Relaxed structures from a DFT study of P at the Σ11 (113)[1-10] symmetric tilt grain boundary in fcc Ir

They can include metastable forms and reference structures, such as a clean host or a free molecule. Learned potentials proposed many of the starting structures, and made any amorphous part.

A slab (154 Ir and 1 P atoms), relaxed in r2SCAN with the first 21 atoms held:
155
Lattice="9.5158 -4.5086 0 0 9.0173 0 0 0 37.1" pbc="T T F"
Ir 2.036 0.199 17.839
Ir 4.755 0.199 17.839
Ir 7.474 0.199 17.839
Ir 0.677 4.708 17.839
Ir 3.396 4.707 17.839
Ir 6.114 4.707 17.839
Ir 8.833 4.707 17.839
Ir 7.474 -2.278 19.133
Ir 0.677 2.231 19.133
Ir 3.396 2.231 19.133
Ir 6.114 2.231 19.133
Ir 8.833 2.231 19.133
Ir 2.036 6.739 19.133
Ir 4.755 6.739 19.133
Ir 2.036 0.206 20.416
Ir 4.755 0.206 20.416
Ir 7.474 0.206 20.416
Ir 0.677 4.715 20.416
Ir 3.396 4.715 20.416
Ir 6.114 4.715 20.416
Ir 8.833 4.715 20.416
P 2.037 0.49 5.597
Ir 2.036 6.782 6.425
Ir 4.797 -2.231 6.472
Ir 7.478 -2.207 6.491
Ir 0.674 2.301 6.457
Ir 3.399 2.301 6.457
Ir 6.112 2.301 6.492
Ir 8.792 2.278 6.47
Ir 0.647 -0.203 7.408
Ir 3.424 -0.204 7.409
Ir 6.121 -0.19 7.396
Ir 8.82 -0.171 7.389
Ir 2.035 4.343 7.379
Ir 4.765 4.338 7.388
Ir 7.464 4.318 7.399
Ir 0.678 6.344 8.642
Ir 3.394 6.347 8.642
Ir 6.12 -2.696 8.668
Ir 8.845 -2.7 8.659
Ir 2.035 1.826 8.682
Ir 4.743 1.809 8.659
Ir 7.47 1.813 8.667
Ir 2.037 -0.624 9.807
Ir 4.772 -0.62 9.814
Ir 7.483 -0.623 9.795
Ir 0.677 3.893 9.78
Ir 3.397 3.893 9.78
Ir 6.107 3.885 9.796
Ir 8.818 3.889 9.813
Ir 7.473 -3.079 10.944
Ir 0.678 1.427 10.945
Ir 3.394 1.428 10.944
Ir 6.113 1.429 10.943
Ir 8.832 1.431 10.937
Ir 2.036 5.938 10.929
Ir 4.755 5.94 10.937
Ir 3.398 -1.027 12.098
Ir 6.123 -1.029 12.11
Ir 8.835 -1.027 12.097
Ir 2.035 3.485 12.093
Ir 4.752 3.482 12.097
Ir 7.465 3.48 12.109
Ir 0.673 7.99 12.097
Ir 8.835 -3.485 13.278
Ir 2.036 1.023 13.276
Ir 4.753 1.023 13.277
Ir 7.475 1.023 13.274
Ir 0.678 5.534 13.271
Ir 3.394 5.533 13.271
Ir 6.114 5.532 13.274
Ir 4.753 -1.44 14.426
Ir 7.473 -1.439 14.425
Ir 0.677 3.07 14.423
Ir 3.395 3.069 14.424
Ir 6.113 3.07 14.425
Ir 8.833 3.069 14.426
Ir 2.035 7.577 14.426
Ir 0.677 0.616 15.579
Ir 3.393 0.617 15.578
Ir 6.115 0.617 15.579
Ir 8.833 0.616 15.576
Ir 2.035 5.126 15.576
Ir 4.754 5.125 15.577
Ir 7.471 5.125 15.578
Ir 6.117 -1.841 16.787
Ir 8.835 -1.841 16.786
Ir 2.037 2.667 16.789
Ir 4.756 2.667 16.787
Ir 7.474 2.667 16.787
Ir 0.677 7.175 16.788
Ir 3.398 7.175 16.788
Ir 6.114 -1.836 21.468
Ir 8.833 -1.836 21.467
Ir 2.036 2.672 21.468
Ir 4.755 2.672 21.468
Ir 7.474 2.672 21.468
Ir 0.677 7.181 21.468
Ir 3.395 7.181 21.468
Ir 0.676 0.623 22.691
Ir 3.395 0.623 22.69
Ir 6.114 0.623 22.69
Ir 8.833 0.623 22.69
Ir 2.036 5.132 22.691
Ir 4.755 5.132 22.691
Ir 7.473 5.132 22.69
Ir 4.755 -1.432 23.815
Ir 7.474 -1.432 23.815
Ir 0.677 3.077 23.815
Ir 3.395 3.077 23.815
Ir 6.114 3.077 23.815
Ir 8.833 3.077 23.815
Ir 2.036 7.585 23.815
Ir 8.833 -3.479 25.004
Ir 2.036 1.029 25.004
Ir 4.755 1.029 25.004
Ir 7.474 1.029 25.004
Ir 0.677 5.538 25.004
Ir 3.395 5.538 25.004
Ir 6.114 5.538 25.004
Ir 3.394 -1.021 26.151
Ir 6.113 -1.021 26.151
Ir 8.832 -1.021 26.151
Ir 2.035 3.487 26.151
Ir 4.754 3.487 26.151
Ir 7.472 3.487 26.151
Ir 0.675 7.996 26.151
Ir 7.474 -3.068 27.312
Ir 0.677 1.44 27.312
Ir 3.396 1.44 27.312
Ir 6.115 1.44 27.312
Ir 8.833 1.44 27.312
Ir 2.036 5.949 27.312
Ir 4.755 5.949 27.312
Ir 2.036 -0.639 28.426
Ir 4.755 -0.639 28.427
Ir 7.474 -0.639 28.427
Ir 0.677 3.869 28.426
Ir 3.396 3.869 28.426
Ir 6.114 3.869 28.427
Ir 8.833 3.869 28.427
Ir 6.112 -2.63 29.716
Ir 8.831 -2.63 29.716
Ir 2.034 1.879 29.716
Ir 4.753 1.879 29.716
Ir 7.472 1.879 29.716
Ir 0.675 6.387 29.716
Ir 3.393 6.387 29.716
Ir 0.677 -0.146 30.603
Ir 3.396 -0.146 30.603
Ir 6.114 -0.146 30.603
Ir 8.833 -0.146 30.603
Ir 2.036 4.363 30.603
Ir 4.755 4.363 30.603
Ir 7.474 4.363 30.603

A slab (154 Ir and 1 P atoms), relaxed in r2SCAN with the first 21 atoms held:
155
Lattice="9.5158 -4.5086 0 0 9.0173 0 0 0 37.1" pbc="T T F"
Ir 2.036 0.199 17.839
Ir 4.755 0.199 17.839
Ir 7.474 0.199 17.839
Ir 0.677 4.708 17.839
Ir 3.396 4.707 17.839
Ir 6.114 4.707 17.839
Ir 8.833 4.707 17.839
Ir 7.474 -2.278 19.133
Ir 0.677 2.231 19.133
Ir 3.396 2.231 19.133
Ir 6.114 2.231 19.133
Ir 8.833 2.231 19.133
Ir 2.036 6.739 19.133
Ir 4.755 6.739 19.133
Ir 2.036 0.206 20.416
Ir 4.755 0.206 20.416
Ir 7.474 0.206 20.416
Ir 0.677 4.715 20.416
Ir 3.396 4.715 20.416
Ir 6.114 4.715 20.416
Ir 8.833 4.715 20.416
P 2.039 3.583 5.174
Ir 0.627 2.282 6.406
Ir 3.447 2.281 6.406
Ir 4.761 -2.2 6.489
Ir 7.467 -2.207 6.491
Ir 6.121 2.302 6.49
Ir 8.827 2.309 6.489
Ir 2.036 6.846 6.459
Ir 0.67 -0.179 7.405
Ir 3.397 -0.178 7.404
Ir 6.104 -0.181 7.399
Ir 8.789 -0.18 7.429
Ir 4.797 4.329 7.431
Ir 7.48 4.327 7.4
Ir 2.035 4.355 7.383
Ir 0.686 6.316 8.648
Ir 3.386 6.317 8.648
Ir 6.114 -2.696 8.666
Ir 8.838 -2.685 8.673
Ir 2.036 1.815 8.65
Ir 4.75 1.823 8.673
Ir 7.474 1.812 8.666
Ir 2.037 -0.613 9.787
Ir 4.754 -0.616 9.792
Ir 7.47 -0.618 9.805
Ir 0.677 3.888 9.788
Ir 3.397 3.888 9.788
Ir 6.12 3.89 9.804
Ir 8.835 3.893 9.792
Ir 0.674 1.435 10.938
Ir 3.396 1.436 10.938
Ir 8.837 1.436 10.942
Ir 2.035 5.937 10.941
Ir 4.748 5.945 10.941
Ir 7.467 -3.077 10.957
Ir 6.119 1.433 10.957
Ir 3.392 -1.026 12.096
Ir 6.11 -1.027 12.098
Ir 8.83 -1.027 12.103
Ir 2.036 3.481 12.095
Ir 4.756 3.482 12.103
Ir 7.476 3.482 12.099
Ir 0.678 7.991 12.096
Ir 8.837 -3.485 13.273
Ir 2.036 1.025 13.274
Ir 4.751 1.024 13.274
Ir 7.474 1.025 13.273
Ir 0.678 5.532 13.275
Ir 3.394 5.532 13.275
Ir 6.114 5.534 13.273
Ir 4.753 -1.438 14.426
Ir 7.474 -1.437 14.427
Ir 0.676 3.07 14.427
Ir 3.394 3.071 14.426
Ir 6.113 3.071 14.427
Ir 8.834 3.07 14.426
Ir 2.035 7.58 14.424
Ir 0.675 0.617 15.577
Ir 3.396 0.617 15.578
Ir 6.113 0.617 15.576
Ir 8.831 0.618 15.577
Ir 2.035 5.125 15.578
Ir 4.755 5.127 15.576
Ir 7.474 5.126 15.577
Ir 6.116 -1.841 16.786
Ir 8.834 -1.841 16.787
Ir 2.038 2.667 16.79
Ir 4.756 2.667 16.787
Ir 7.475 2.667 16.785
Ir 0.678 7.175 16.788
Ir 3.396 7.175 16.789
Ir 6.114 -1.837 21.468
Ir 8.833 -1.836 21.468
Ir 2.036 2.672 21.468
Ir 4.755 2.672 21.468
Ir 7.473 2.672 21.468
Ir 0.677 7.181 21.468
Ir 3.395 7.181 21.468
Ir 0.677 0.623 22.69
Ir 3.395 0.623 22.69
Ir 6.114 0.623 22.69
Ir 8.833 0.623 22.69
Ir 2.036 5.131 22.69
Ir 4.755 5.131 22.69
Ir 7.474 5.131 22.691
Ir 4.755 -1.432 23.815
Ir 7.474 -1.432 23.815
Ir 0.677 3.076 23.815
Ir 3.396 3.076 23.815
Ir 6.115 3.076 23.815
Ir 8.834 3.076 23.815
Ir 2.036 7.585 23.815
Ir 8.833 -3.48 25.004
Ir 2.036 1.028 25.004
Ir 4.755 1.028 25.004
Ir 7.474 1.028 25.004
Ir 0.677 5.537 25.004
Ir 3.396 5.537 25.004
Ir 6.114 5.537 25.004
Ir 3.394 -1.022 26.151
Ir 6.113 -1.022 26.151
Ir 8.832 -1.022 26.151
Ir 2.035 3.487 26.151
Ir 4.754 3.487 26.151
Ir 7.473 3.487 26.151
Ir 0.676 7.995 26.151
Ir 7.474 -3.069 27.312
Ir 0.677 1.44 27.312
Ir 3.396 1.439 27.312
Ir 6.115 1.44 27.312
Ir 8.834 1.439 27.312
Ir 2.037 5.948 27.312
Ir 4.755 5.948 27.312
Ir 2.037 -0.64 28.427
Ir 4.755 -0.64 28.426
Ir 7.474 -0.64 28.426
Ir 0.677 3.868 28.427
Ir 3.396 3.868 28.427
Ir 6.115 3.868 28.426
Ir 8.834 3.868 28.426
Ir 6.112 -2.631 29.716
Ir 8.831 -2.631 29.716
Ir 2.034 1.878 29.716
Ir 4.753 1.878 29.716
Ir 7.472 1.878 29.716
Ir 0.675 6.387 29.716
Ir 3.394 6.387 29.716
Ir 0.677 -0.146 30.602
Ir 3.396 -0.146 30.602
Ir 6.115 -0.146 30.602
Ir 8.834 -0.146 30.602
Ir 2.036 4.362 30.602
Ir 4.755 4.362 30.602
Ir 7.474 4.362 30.602

A slab (154 Ir and 1 P atoms), relaxed in r2SCAN with the first 21 atoms held:
155
Lattice="9.5158 -4.5086 0 0 9.0173 0 0 0 37.1" pbc="T T F"
Ir 2.036 0.199 17.839
Ir 4.755 0.199 17.839
Ir 7.474 0.199 17.839
Ir 0.677 4.708 17.839
Ir 3.396 4.707 17.839
Ir 6.114 4.707 17.839
Ir 8.833 4.707 17.839
Ir 7.474 -2.278 19.133
Ir 0.677 2.231 19.133
Ir 3.396 2.231 19.133
Ir 6.114 2.231 19.133
Ir 8.833 2.231 19.133
Ir 2.036 6.739 19.133
Ir 4.755 6.739 19.133
Ir 2.036 0.206 20.416
Ir 4.755 0.206 20.416
Ir 7.474 0.206 20.416
Ir 0.677 4.715 20.416
Ir 3.396 4.715 20.416
Ir 6.114 4.715 20.416
Ir 8.833 4.715 20.416
P 2.037 2.468 4.672
Ir 0.658 2.297 6.38
Ir 3.415 2.299 6.38
Ir 4.756 -2.206 6.487
Ir 7.476 -2.211 6.489
Ir 6.114 2.297 6.489
Ir 8.832 2.303 6.487
Ir 2.036 6.827 6.479
Ir 0.662 -0.185 7.428
Ir 3.407 -0.184 7.429
Ir 6.113 -0.188 7.393
Ir 8.821 -0.191 7.407
Ir 4.765 4.317 7.408
Ir 7.47 4.322 7.394
Ir 2.036 4.349 7.454
Ir 2.036 1.833 8.633
Ir 6.118 -2.697 8.66
Ir 8.822 -2.701 8.678
Ir 4.766 1.807 8.678
Ir 7.47 1.811 8.659
Ir 0.68 6.327 8.656
Ir 3.393 6.328 8.657
Ir 2.037 -0.606 9.784
Ir 4.762 -0.617 9.797
Ir 7.474 -0.622 9.799
Ir 0.675 3.891 9.783
Ir 3.399 3.89 9.784
Ir 6.117 3.886 9.799
Ir 8.828 3.892 9.795
Ir 0.676 1.436 10.934
Ir 3.394 1.436 10.934
Ir 8.835 1.43 10.944
Ir 2.035 5.939 10.942
Ir 4.75 5.939 10.943
Ir 7.462 -3.078 10.963
Ir 6.122 1.432 10.963
Ir 3.392 -1.024 12.093
Ir 6.111 -1.027 12.101
Ir 8.834 -1.028 12.099
Ir 2.035 3.481 12.095
Ir 4.753 3.481 12.099
Ir 7.476 3.481 12.101
Ir 0.678 7.993 12.093
Ir 8.838 -3.484 13.273
Ir 2.036 1.024 13.275
Ir 4.75 1.025 13.273
Ir 7.472 1.025 13.269
Ir 0.677 5.533 13.275
Ir 3.395 5.533 13.275
Ir 6.116 5.534 13.27
Ir 4.755 -1.44 14.427
Ir 7.473 -1.438 14.429
Ir 0.677 3.07 14.426
Ir 3.394 3.071 14.426
Ir 6.114 3.071 14.43
Ir 8.832 3.069 14.428
Ir 2.036 7.58 14.422
Ir 0.674 0.616 15.577
Ir 3.396 0.617 15.578
Ir 6.113 0.618 15.576
Ir 8.831 0.617 15.577
Ir 2.035 5.127 15.576
Ir 4.755 5.126 15.577
Ir 7.473 5.127 15.577
Ir 6.116 -1.841 16.787
Ir 8.835 -1.841 16.787
Ir 2.038 2.668 16.788
Ir 4.756 2.667 16.787
Ir 7.476 2.667 16.787
Ir 0.679 7.176 16.787
Ir 3.397 7.175 16.787
Ir 6.114 -1.836 21.468
Ir 8.833 -1.836 21.469
Ir 2.036 2.672 21.468
Ir 4.754 2.672 21.469
Ir 7.473 2.672 21.468
Ir 0.676 7.181 21.469
Ir 3.395 7.181 21.468
Ir 0.677 0.623 22.691
Ir 3.395 0.623 22.691
Ir 6.114 0.623 22.691
Ir 8.833 0.623 22.69
Ir 2.036 5.132 22.691
Ir 4.755 5.132 22.69
Ir 7.474 5.132 22.691
Ir 4.755 -1.432 23.815
Ir 7.474 -1.432 23.815
Ir 0.677 3.077 23.816
Ir 3.396 3.076 23.816
Ir 6.115 3.076 23.815
Ir 8.833 3.076 23.815
Ir 2.036 7.585 23.816
Ir 8.833 -3.48 25.004
Ir 2.036 1.029 25.005
Ir 4.755 1.029 25.005
Ir 7.474 1.029 25.005
Ir 0.677 5.538 25.004
Ir 3.396 5.538 25.004
Ir 6.114 5.537 25.005
Ir 3.394 -1.021 26.151
Ir 6.113 -1.021 26.151
Ir 8.832 -1.021 26.151
Ir 2.035 3.487 26.151
Ir 4.754 3.487 26.151
Ir 7.472 3.487 26.151
Ir 0.676 7.996 26.151
Ir 7.474 -3.068 27.312
Ir 0.677 1.44 27.312
Ir 3.396 1.44 27.312
Ir 6.115 1.44 27.312
Ir 8.833 1.44 27.312
Ir 2.036 5.949 27.312
Ir 4.755 5.949 27.312
Ir 2.036 -0.64 28.427
Ir 4.755 -0.64 28.427
Ir 7.474 -0.64 28.427
Ir 0.677 3.869 28.427
Ir 3.396 3.869 28.427
Ir 6.115 3.869 28.427
Ir 8.834 3.869 28.427
Ir 6.112 -2.63 29.716
Ir 8.831 -2.63 29.716
Ir 2.034 1.879 29.717
Ir 4.753 1.879 29.717
Ir 7.472 1.879 29.716
Ir 0.675 6.387 29.716
Ir 3.394 6.387 29.716
Ir 0.677 -0.146 30.603
Ir 3.396 -0.145 30.603
Ir 6.115 -0.145 30.603
Ir 8.833 -0.146 30.603
Ir 2.036 4.363 30.603
Ir 4.755 4.363 30.603
Ir 7.474 4.363 30.603

A slab (153 Ir and 1 P atoms), relaxed in r2SCAN with the first 21 atoms held:
154
Lattice="9.5158 -4.5086 0 0 9.0173 0 0 0 37.1" pbc="T T F"
Ir 2.036 0.199 17.839
Ir 4.755 0.199 17.839
Ir 7.474 0.199 17.839
Ir 0.677 4.708 17.839
Ir 3.396 4.707 17.839
Ir 6.114 4.707 17.839
Ir 8.833 4.707 17.839
Ir 7.474 -2.278 19.133
Ir 0.677 2.231 19.133
Ir 3.396 2.231 19.133
Ir 6.114 2.231 19.133
Ir 8.833 2.231 19.133
Ir 2.036 6.739 19.133
Ir 4.755 6.739 19.133
Ir 2.036 0.206 20.416
Ir 4.755 0.206 20.416
Ir 7.474 0.206 20.416
Ir 0.677 4.715 20.416
Ir 3.396 4.715 20.416
Ir 6.114 4.715 20.416
Ir 8.833 4.715 20.416
Ir 4.755 -2.203 6.492
Ir 7.474 -2.202 6.492
Ir 0.677 2.306 6.492
Ir 3.396 2.306 6.492
Ir 6.114 2.306 6.492
Ir 8.833 2.306 6.492
Ir 2.036 6.815 6.492
Ir 0.674 -0.181 7.389
Ir 3.393 -0.181 7.389
Ir 6.112 -0.181 7.389
Ir 8.831 -0.181 7.389
Ir 2.034 4.328 7.389
Ir 4.753 4.328 7.389
Ir 7.471 4.328 7.389
Ir 6.114 -2.697 8.665
Ir 8.833 -2.697 8.665
Ir 2.036 1.811 8.665
Ir 4.755 1.812 8.665
Ir 7.473 1.811 8.665
Ir 0.677 6.32 8.665
Ir 3.395 6.32 8.665
Ir 2.037 -0.617 9.792
Ir 4.756 -0.617 9.791
Ir 7.475 -0.617 9.792
Ir 0.678 3.891 9.792
Ir 3.397 3.891 9.792
Ir 6.115 3.891 9.792
Ir 8.834 3.891 9.791
Ir 7.473 -3.077 10.942
Ir 0.676 1.432 10.943
Ir 3.394 1.431 10.943
Ir 6.113 1.432 10.942
Ir 8.832 1.432 10.942
Ir 2.035 5.94 10.943
Ir 4.754 5.94 10.942
Ir 3.394 -1.028 12.097
Ir 6.113 -1.028 12.097
Ir 8.833 -1.028 12.097
Ir 2.035 3.481 12.098
Ir 4.754 3.481 12.098
Ir 7.473 3.481 12.098
Ir 0.676 7.99 12.098
Ir 8.833 -3.485 13.275
Ir 2.036 1.024 13.275
Ir 4.755 1.024 13.275
Ir 7.474 1.024 13.275
Ir 0.677 5.532 13.275
Ir 3.396 5.532 13.275
Ir 6.115 5.532 13.275
Ir 4.755 -1.439 14.424
Ir 7.473 -1.439 14.425
Ir 0.676 3.07 14.425
Ir 3.395 3.07 14.425
Ir 6.114 3.07 14.425
Ir 8.832 3.07 14.424
Ir 2.036 7.579 14.427
Ir 0.676 0.617 15.578
Ir 3.395 0.617 15.578
Ir 6.114 0.617 15.578
Ir 8.832 0.617 15.578
Ir 2.035 5.125 15.579
Ir 4.754 5.126 15.578
Ir 7.473 5.126 15.578
Ir 6.115 -1.842 16.788
Ir 8.835 -1.842 16.787
Ir 2.038 2.667 16.788
Ir 4.756 2.667 16.787
Ir 7.475 2.667 16.788
Ir 0.677 7.176 16.786
Ir 3.396 7.176 16.786
Ir 6.117 -1.834 21.477
Ir 8.836 -1.838 21.469
Ir 2.037 2.671 21.468
Ir 4.754 2.671 21.469
Ir 7.472 2.674 21.477
Ir 0.677 7.18 21.468
Ir 3.396 7.18 21.468
Ir 0.678 0.623 22.689
Ir 3.395 0.623 22.689
Ir 6.116 0.623 22.687
Ir 8.831 0.622 22.688
Ir 2.037 5.13 22.69
Ir 4.757 5.132 22.688
Ir 7.472 5.131 22.687
Ir 4.753 -1.433 23.813
Ir 7.478 -1.433 23.819
Ir 0.68 3.078 23.822
Ir 3.391 3.077 23.822
Ir 6.111 3.076 23.821
Ir 8.837 3.075 23.815
Ir 2.037 7.586 23.816
Ir 8.836 -3.484 25
Ir 2.037 1.028 25.01
Ir 4.753 1.024 25.002
Ir 7.474 1.028 25.002
Ir 0.677 5.535 25.006
Ir 3.397 5.535 25.006
Ir 6.116 5.538 25.002
Ir 3.395 -1.026 26.149
Ir 8.821 -1.027 26.133
Ir 4.766 3.484 26.135
Ir 0.677 7.992 26.148
Ir 6.113 -1.026 26.16
Ir 2.036 3.489 26.155
Ir 7.473 3.483 26.16
Ir 7.475 -3.08 27.305
Ir 6.114 1.429 27.305
Ir 8.824 1.434 27.303
Ir 0.669 1.456 27.307
Ir 3.403 1.456 27.305
Ir 4.764 5.941 27.304
Ir 2.036 5.96 27.315
Ir 4.745 -0.636 28.425
Ir 7.496 -0.644 28.431
Ir 6.095 3.864 28.43
Ir 8.846 3.873 28.425
Ir 2.038 -0.637 28.459
Ir 0.697 3.877 28.47
Ir 3.378 3.878 28.472
Ir 2.04 1.803 29.646
Ir 6.12 -2.631 29.692
Ir 8.835 -2.638 29.713
Ir 4.755 1.871 29.713
Ir 7.471 1.876 29.695
Ir 0.662 6.382 29.674
Ir 3.411 6.38 29.676
P 2.028 4.509 30.413
Ir 0.651 -0.158 30.63
Ir 3.423 -0.159 30.63
Ir 8.759 -0.165 30.63
Ir 6.117 -0.147 30.604
Ir 4.835 4.344 30.631
Ir 7.473 4.36 30.602

A slab (153 Ir and 1 P atoms), relaxed in r2SCAN with the first 21 atoms held:
154
Lattice="9.5158 -4.5086 0 0 9.0173 0 0 0 37.1" pbc="T T F"
Ir 2.036 0.199 17.839
Ir 4.755 0.199 17.839
Ir 7.474 0.199 17.839
Ir 0.677 4.708 17.839
Ir 3.396 4.707 17.839
Ir 6.114 4.707 17.839
Ir 8.833 4.707 17.839
Ir 7.474 -2.278 19.133
Ir 0.677 2.231 19.133
Ir 3.396 2.231 19.133
Ir 6.114 2.231 19.133
Ir 8.833 2.231 19.133
Ir 2.036 6.739 19.133
Ir 4.755 6.739 19.133
Ir 2.036 0.206 20.416
Ir 4.755 0.206 20.416
Ir 7.474 0.206 20.416
Ir 0.677 4.715 20.416
Ir 3.396 4.715 20.416
Ir 6.114 4.715 20.416
Ir 8.833 4.715 20.416
P 2.039 3.584 5.174
Ir 0.627 2.282 6.405
Ir 3.447 2.28 6.405
Ir 4.761 -2.2 6.488
Ir 7.467 -2.207 6.49
Ir 6.121 2.303 6.49
Ir 8.827 2.309 6.488
Ir 2.036 6.845 6.458
Ir 0.671 -0.179 7.405
Ir 3.397 -0.178 7.404
Ir 6.104 -0.181 7.399
Ir 8.789 -0.18 7.428
Ir 4.797 4.329 7.43
Ir 7.48 4.327 7.4
Ir 2.035 4.355 7.383
Ir 2.036 1.814 8.65
Ir 0.686 6.316 8.648
Ir 3.386 6.317 8.648
Ir 6.114 -2.696 8.666
Ir 8.838 -2.685 8.672
Ir 4.75 1.823 8.672
Ir 7.474 1.812 8.665
Ir 2.037 -0.613 9.787
Ir 4.754 -0.616 9.791
Ir 7.47 -0.618 9.804
Ir 0.677 3.888 9.787
Ir 3.397 3.888 9.787
Ir 6.12 3.89 9.804
Ir 8.835 3.893 9.791
Ir 0.674 1.435 10.938
Ir 3.396 1.436 10.938
Ir 8.837 1.436 10.941
Ir 2.035 5.937 10.941
Ir 4.749 5.945 10.94
Ir 7.467 -3.076 10.956
Ir 6.119 1.433 10.956
Ir 3.392 -1.026 12.095
Ir 6.11 -1.026 12.098
Ir 8.83 -1.026 12.102
Ir 2.036 3.481 12.095
Ir 4.756 3.482 12.102
Ir 7.476 3.482 12.098
Ir 0.678 7.991 12.095
Ir 8.837 -3.485 13.273
Ir 2.036 1.025 13.274
Ir 4.751 1.024 13.273
Ir 7.474 1.025 13.272
Ir 0.678 5.532 13.275
Ir 3.394 5.532 13.275
Ir 6.114 5.534 13.272
Ir 4.754 -1.438 14.425
Ir 7.474 -1.437 14.427
Ir 0.676 3.07 14.426
Ir 3.395 3.07 14.426
Ir 6.113 3.071 14.427
Ir 8.834 3.07 14.425
Ir 2.036 7.58 14.426
Ir 0.675 0.617 15.577
Ir 3.396 0.617 15.577
Ir 6.113 0.617 15.576
Ir 8.831 0.618 15.577
Ir 2.035 5.125 15.578
Ir 4.755 5.127 15.576
Ir 7.474 5.127 15.577
Ir 6.116 -1.841 16.786
Ir 8.835 -1.841 16.787
Ir 2.038 2.667 16.79
Ir 4.756 2.667 16.787
Ir 7.475 2.667 16.786
Ir 0.678 7.175 16.788
Ir 3.396 7.175 16.789
Ir 6.118 -1.835 21.475
Ir 8.835 -1.837 21.472
Ir 2.036 2.672 21.468
Ir 4.754 2.672 21.471
Ir 7.471 2.673 21.476
Ir 0.676 7.179 21.465
Ir 3.396 7.179 21.466
Ir 0.677 0.621 22.688
Ir 3.396 0.621 22.688
Ir 6.116 0.622 22.685
Ir 8.83 0.623 22.688
Ir 2.037 5.129 22.693
Ir 4.759 5.132 22.688
Ir 7.472 5.13 22.685
Ir 4.755 -1.434 23.812
Ir 7.483 -1.433 23.83
Ir 0.68 3.076 23.821
Ir 3.393 3.075 23.82
Ir 6.106 3.075 23.831
Ir 8.835 3.074 23.812
Ir 2.037 7.584 23.813
Ir 8.838 -3.484 24.998
Ir 2.036 1.027 25.007
Ir 4.749 1.024 24.998
Ir 7.472 1.028 25.002
Ir 0.677 5.535 25.005
Ir 3.394 5.534 25.005
Ir 6.115 5.537 25.003
Ir 3.391 -1.031 26.14
Ir 0.68 7.987 26.14
Ir 6.111 -1.022 26.157
Ir 8.833 -1.023 26.15
Ir 2.035 3.484 26.158
Ir 4.754 3.487 26.151
Ir 7.475 3.487 26.157
Ir 7.48 -3.085 27.305
Ir 6.111 1.423 27.304
Ir 8.826 1.429 27.304
Ir 0.67 1.454 27.302
Ir 3.403 1.454 27.3
Ir 2.037 5.944 27.343
Ir 4.763 5.938 27.305
Ir 4.736 -0.643 28.419
Ir 7.485 -0.641 28.419
Ir 6.106 3.867 28.42
Ir 8.854 3.864 28.42
Ir 2.036 -0.648 28.46
Ir 0.721 3.892 28.492
Ir 3.354 3.893 28.494
Ir 2.038 1.805 29.59
Ir 0.651 6.348 29.615
Ir 3.422 6.35 29.614
Ir 6.14 -2.614 29.714
Ir 8.858 -2.606 29.715
Ir 4.729 1.9 29.712
Ir 7.447 1.896 29.715
Ir 0.664 -0.156 30.616
Ir 3.41 -0.158 30.616
Ir 6.096 -0.137 30.591
Ir 8.759 -0.137 30.586
Ir 4.829 4.372 30.585
Ir 7.495 4.371 30.592
